Relaxed surfaces of MnAsYTe (Pmmn)

Miller indices refer to the conventional cell with roughly a = 4.3 Å, b = 4.0 Å, c = 11.3 Å. A slab's termination, or an adsorbate's site, needn't be the most stable one. Unless it was free, the lattice is the bulk crystal's, which may come from another functional.

A (001) slab (2 As, 2 Mn, 2 Te and 2 Y atoms), relaxed in r2SCAN+rVV10:
8
Lattice="4.0513 0 0 0 4.3527 0 0 0 24.2938" pbc="T T F"
Te 1.013 3.265 7.524
Y 3.038 1.088 8.598
As 1.013 1.088 10.723
Mn 1.013 3.265 12.043
Mn 3.038 1.088 12.25
As 3.038 3.265 13.571
Y 1.013 3.265 15.696
Te 3.038 1.088 16.772
